Relaxed structures: I4/mmm In(101) on P-3c1 Mg4Nb2O9(0001)

7 cells of In(101) on 3 of Mg4Nb2O9(0001), with [1-5-1] along [1-100]; the film is strained by +1.7% and +1.1% in the plane and −2.2% along its normal. The learned potential PET-MAD placed the film on the substrate, for up to three pairs of terminations. DFT then relaxed up to 6 Å on each side of the interface, with the rest of the substrate held and the rest of the film rigid, and the same atoms of each slab alone.

The strained slab of I4/mmm In(101) alone (In35), relaxed in r2SCAN+rVV10:
35
Lattice="0 8.899 0 -7.7067 -4.4495 0 0 0 24" pbc="T T F"
In -6.236 -2.334 6.718
In -4.035 0.208 6.717
In -7.337 0.845 6.718
In -1.833 2.751 6.717
In -5.135 3.387 6.718
In -2.933 5.929 6.717
In -0.732 8.473 6.717
In -2.64 -1.287 9.376
In -5.943 -0.649 9.376
In -0.438 1.257 9.376
In -3.74 1.892 9.376
In -7.044 2.529 9.376
In -1.539 4.435 9.376
In -4.842 5.071 9.376
In -4.486 -2.047 11.997
In -2.284 0.495 11.997
In -5.587 1.131 11.997
In -0.082 3.038 11.997
In -3.385 3.673 11.997
In -6.688 4.309 11.997
In -1.183 6.216 11.997
In -6.293 -2.683 14.563
In -4.091 -0.141 14.563
In -7.394 0.495 14.563
In -1.889 2.402 14.563
In -5.192 3.038 14.563
In -2.99 5.58 14.563
In -0.788 8.123 14.563
In -2.61 -1.405 17.221
In -5.913 -0.77 17.221
In -0.408 1.137 17.221
In -3.711 1.773 17.221
In -7.014 2.409 17.221
In -1.509 4.316 17.221
In -4.812 4.951 17.221
